Relaxed structures from a DFT study of the aqueous equilibrium [Mn(H2O)6]²⁺ + C2H8N2 ⇌ [Mn(C2H8N2)(H2O)4]²⁺ + 2 H2O; ligand, in any protonation state: ethylenediamine

They can include metastable forms and fragments. Learned potentials proposed many of the starting structures.

A dissolved species (2 C, 16 H, 1 Mn, 2 N and 4 O atoms, charge +2, sextet), relaxed in B3LYP-D4 in a continuum of water:
25
pbc="F F F"
Mn 0.26 -0.537 -0.49
N -0.943 -0.254 1.392
C -1.342 1.169 1.461
C -0.179 2.059 1.039
N 0.258 1.706 -0.33
H -0.37 -0.494 2.206
H -1.767 -0.857 1.442
H -2.189 1.317 0.771
H -1.681 1.454 2.47
H 0.674 1.899 1.718
H -0.473 3.118 1.117
H 1.167 2.128 -0.533
H -0.393 2.099 -1.015
O 2.251 -0.609 0.561
O 0.114 -2.768 -0.433
O -1.562 -0.546 -1.806
O 1.449 -0.77 -2.366
H 2.31 -0.084 1.376
H 2.59 -1.487 0.798
H -0.118 -3.181 0.415
H 0.873 -3.274 -0.766
H -2.074 -1.371 -1.813
H -2.21 0.155 -1.63
H 1.026 -0.507 -3.2
H 2.331 -0.366 -2.384

A dissolved species (2 C, 18 H, 1 Mn, 2 N and 5 O atoms, charge +2, sextet), relaxed in B3LYP-D4 in a continuum of water:
28
pbc="F F F"
Mn 1.026 -0.24 -0.47
N -0.581 1.32 -0.352
C -2.007 1.029 -0.065
C -2.3 0.776 1.409
N -1.772 -0.505 1.909
H -0.261 2.055 0.287
H -0.529 1.748 -1.28
H -2.313 0.158 -0.666
H -2.633 1.879 -0.381
H -3.394 0.834 1.541
H -1.861 1.588 2.013
H -2.027 -0.619 2.892
H -2.219 -1.282 1.413
O -0.316 -1.918 -1.105
O 2.641 1.252 -0.011
O 2.708 -1.708 -0.749
O 0.824 -0.726 1.628
O 1.297 0.181 -2.658
H -0.979 -2.211 -0.46
H -0.807 -1.778 -1.93
H 2.774 1.97 -0.652
H 2.589 1.688 0.854
H 3.491 -1.583 -0.189
H 2.477 -2.646 -0.662
H -0.203 -0.677 1.806
H 1.113 -1.611 1.898
H 1.104 1.076 -2.982
H 2.159 -0.05 -3.039

A dissolved species (2 C, 14 H, 1 Mn, 2 N and 3 O atoms, charge +2, sextet), relaxed in B3LYP-D4 in a continuum of water:
22
pbc="F F F"
Mn 0.242 -0.185 -0.796
N 0.503 -1.028 1.249
C -0.448 -0.326 2.142
C -0.457 1.162 1.815
N -0.798 1.362 0.387
H 1.463 -0.867 1.567
H 0.358 -2.039 1.299
H -0.197 -0.473 3.205
H -1.449 -0.752 1.971
H -1.163 1.688 2.479
H 0.544 1.587 1.985
H -1.809 1.263 0.252
H -0.571 2.316 0.095
O -0.79 -1.926 -1.566
O -0.073 0.844 -2.72
O 2.348 -0.152 -1.288
H -1.417 -1.811 -2.299
H 2.694 0.586 -1.817
H 0.2 0.391 -3.534
H -1.217 -2.537 -0.942
H -0.96 1.196 -2.904
H 2.998 -0.299 -0.58

A dissolved species (2 C, 16 H, 1 Mn, 2 N and 4 O atoms, charge +2, sextet), relaxed in B3LYP-D4 in a continuum of water:
25
pbc="F F F"
Mn -0.046 0.631 0.399
N -0.671 -0.251 -1.573
C 0.049 -1.533 -1.743
C 0.061 -2.302 -0.428
N 0.691 -1.484 0.632
H -1.681 -0.417 -1.569
H -0.492 0.366 -2.368
H -0.401 -2.155 -2.534
H 1.082 -1.302 -2.048
H 0.578 -3.266 -0.566
H -0.973 -2.52 -0.117
H 0.497 -1.885 1.552
H 1.709 -1.502 0.526
O -2.007 0.145 1.382
O 1.866 1.393 -0.517
O -0.819 2.707 0.103
O 0.685 1.273 2.41
H -2.773 0.033 0.796
H -2.309 0.741 2.086
H 2.217 0.857 -1.247
H 2.611 1.504 0.096
H -0.451 3.212 -0.64
H -1.782 2.816 0.039
H 1.386 0.741 2.82
H 0.972 2.196 2.507

A dissolved species (2 C, 14 H, 1 Mn, 2 N and 3 O atoms, charge +2, sextet), relaxed in B3LYP-D4 in a continuum of water:
22
pbc="F F F"
Mn 0.246 -0.403 0.677
N -1.573 -0.119 -0.546
C -1.163 0.342 -1.893
C -0.025 1.348 -1.772
N 1.106 0.737 -1.036
H -2.151 -0.961 -0.616
H -2.165 0.588 -0.1
H -0.823 -0.538 -2.462
H -2.005 0.793 -2.442
H 0.276 1.694 -2.774
H -0.364 2.227 -1.202
H 1.62 0.101 -1.653
H 1.777 1.456 -0.755
O 0.811 1.072 2.156
O 1.602 -2.074 0.471
O -0.775 -1.604 2.215
H 0.291 1.144 2.974
H 0.988 1.983 1.869
H 1.705 -2.7 1.206
H 2.496 -1.919 0.123
H -1.614 -1.273 2.574
H -0.259 -1.894 2.986

A dissolved species (2 C, 18 H, 1 Mn, 2 N and 5 O atoms, charge +2, sextet), relaxed in B3LYP-D4 in a continuum of water:
28
pbc="F F F"
Mn -0.51 -0.623 -0.744
N 1.051 2.471 0.515
C 1.691 1.355 1.265
C 0.707 0.594 2.141
N -0.487 0.104 1.417
H 0.434 2.067 -0.318
H 0.477 3.066 1.126
H 2.146 0.695 0.516
H 2.49 1.765 1.898
H 0.406 1.227 2.993
H 1.244 -0.273 2.55
H -1.187 0.851 1.378
H -0.926 -0.628 1.98
O -0.904 -1.589 -2.77
O -0.322 1.332 -1.37
O -0.706 -2.745 0.06
O -2.793 -0.567 -0.654
O 1.606 -1.314 -1.147
H 0.051 1.487 -2.248
H -1.648 -1.225 -3.276
H 2.25 -0.629 -1.386
H -3.196 0.309 -0.539
H -1.189 -2.862 0.893
H -1.103 -3.383 -0.555
H -3.223 -1.134 0.006
H -0.155 -1.596 -3.386
H 2.033 -1.831 -0.445
H 1.764 3.079 0.097

A dissolved species (2 C, 16 H, 1 Mn, 2 N and 4 O atoms, charge +2, sextet), relaxed in B3LYP-D4 in a continuum of water:
25
pbc="F F F"
Mn 0.375 0.308 1.262
N -1.128 -0.765 0.034
C -0.899 -1.113 -1.387
C -0.84 0.093 -2.314
N 0.449 0.839 -2.253
H -2.012 -0.251 0.11
H -1.29 -1.637 0.549
H -1.716 -1.756 -1.754
H 0.032 -1.695 -1.461
H -1.645 0.806 -2.085
H -0.972 -0.251 -3.348
H 0.641 1.309 -1.28
H 0.459 1.585 -2.957
O 1.145 -0.281 3.215
O -1.214 1.285 2.502
O 2.028 -1.042 0.54
O 0.852 1.891 0.121
H 1.241 0.221 -2.468
H 1.682 -1.085 3.309
H 0.559 -0.259 3.989
H -1.798 0.718 3.031
H -1.807 1.888 2.025
H 2.016 -1.962 0.851
H 2.095 -1.104 -0.427
H 1.746 2.255 0.197

A dissolved species with 12 outer waters (2 C, 40 H, 1 Mn, 2 N and 16 O atoms, charge +2, sextet), relaxed in B3LYP-D4 in a continuum of water:
61
pbc="F F F"
Mn -0.44 0.045 0.233
N -2.161 0.199 1.705
C -2.426 1.626 1.975
C -1.113 2.397 2.075
N -0.325 2.221 0.838
H -1.9 -0.282 2.569
H -3.007 -0.262 1.365
H -3.026 2.025 1.143
H -3.008 1.772 2.9
H -0.518 2.006 2.915
H -1.325 3.459 2.283
H 0.632 2.547 0.978
H -0.727 2.786 0.085
O 1.073 -0.478 1.803
O -0.946 -2.084 -0.184
O -1.847 0.515 -1.498
O 1.236 0.173 -1.223
H 1.721 0.264 1.937
H 1.6 -1.297 1.645
H -0.769 -2.71 0.561
H -0.504 -2.457 -0.994
H -2.641 -0.059 -1.392
H -2.145 1.463 -1.486
H 0.943 0.185 -2.161
H 1.967 0.83 -1.106
O 0.28 -2.892 -2.462
H 1.203 -2.805 -2.141
H 0.12 -2.061 -2.961
O 2.204 -2.96 1.397
H 2.865 -3.303 2.017
H 1.351 -3.398 1.631
O -3.191 4.157 -3.84
H -2.477 4.641 -4.285
H -3.437 3.458 -4.466
O -0.519 -1.55 3.772
H 0.124 -1.059 3.208
H -0.094 -1.639 4.638
O -0.374 -3.618 2
H -0.516 -2.994 2.757
H -0.827 -4.444 2.227
O 4.989 -0.549 -1.097
H 4.265 -1.223 -1.109
H 5.552 -0.793 -0.347
O -3.575 -1.523 -0.873
H -3.897 -2.084 -1.595
H -2.71 -1.911 -0.607
O 2.73 -2.151 -1.186
H 2.195 -1.323 -1.167
H 2.596 -2.534 -0.289
O 3.434 1.626 -0.644
H 3.747 2.407 -1.124
H 4.095 0.904 -0.817
O 2.698 1.652 1.992
H 3.476 1.59 2.566
H 3.053 1.716 1.072
O -2.42 3.136 -1.405
H -2.708 3.512 -2.272
H -3.128 3.356 -0.781
O -0.2 -0.321 -3.486
H -0.936 0.029 -2.925
H -0.311 0.068 -4.366
